Crystal record: PrHI2 (P63/mmc)

PrHI2 was built from LaHI2 (P63/mmc; itself a constructed crystal) by replacing La by Pr.

How was it computed?
The geometry is from rVV10 (our DFT code, 420 eV cutoff) under symmetry constraints. Single-point runs followed with the hybrid HSE06+D3(BJ) (our DFT code).

Computing times, on virtual CPUs of a shared AMD EPYC server
Method | k-points | One run
rVV10 (our DFT code) | 10×10×2 | 59 s on 2 CPUs
r2SCAN+D3(BJ) (VASP) | 10×10×2 | not given
SCAN+rVV10 (VASP) | 10×10×2 | not given
HSE12s (VASP) | 6×6×1 | not given
HSE06+D3(BJ) (our DFT code) | 10×10×2 | 2.4 min on 12 CPUs
One run is the wall time to compute the 8-atom cell from scratch, at fixed geometry with those k-points, plus any analysis of its bands, orbitals and charges, which differs between methods.

Spin-orbit coupling is left out of the properties listed below, though the crystal holds I. The formation energy's elemental references include the I2 molecule. rVV10: Without U the 4f levels lie too near the Fermi level. HSE06+D3(BJ): An open 4f shell can settle in one of several states, which need not be the lowest. The spins were started parallel, and another order may lie lower. The geometry comes from the rVV10 functional, which tends to make lattice constants too large, by up to about 3%. A review of the runs doubts the band gap from HSE06+D3(BJ) (our DFT code), as the run may have ended in a false, metastable or unconverged electronic or spin state. A review of the runs doubts the band gap from rVV10 (our DFT code), as the cell may not be fully relaxed.

Where are the atoms?
The crystal is hexagonal (P63/mmc). Its primitive cell in JSON:
{"lattice_angstrom": [[4.1457, 0.0, 0.0], [-2.0728, 3.5903, 0.0], [0.0, 0.0, 15.4208]], "species": ["H", "H", "I", "I", "I", "I", "Pr", "Pr"], "fractional": [[0.3333, 0.6667, 0.25], [0.6667, 0.3333, 0.75], [0.3333, 0.6667, 0.6082], [0.6667, 0.3333, 0.3918], [0.6667, 0.3333, 0.1082], [0.3333, 0.6667, 0.8918], [0.0, 0.0, 0.25], [0.0, 0.0, 0.75]]}

What does the calculation predict?
Band gap (eV): rVV10 gives 0.32, HSE06+D3(BJ) gives 0.00
Formation energy (eV/atom): rVV10 gives −1.547
Spin moment per atom (μB): rVV10 gives 0.50, HSE06+D3(BJ) gives 0.50
Volume per atom (Å³): rVV10 gives 28.69

In rVV10 the valence edge is mainly Pr f; the conduction edge is mainly Pr f. In VASP, rVV10 gives a band gap of 0.00 eV. With 13×13×3 k-points in place of 10×10×2, rVV10 gives a band gap of 0.02 eV. The hybrid HSE12s in the program VASP disagrees on the band gap, giving 2.96 eV.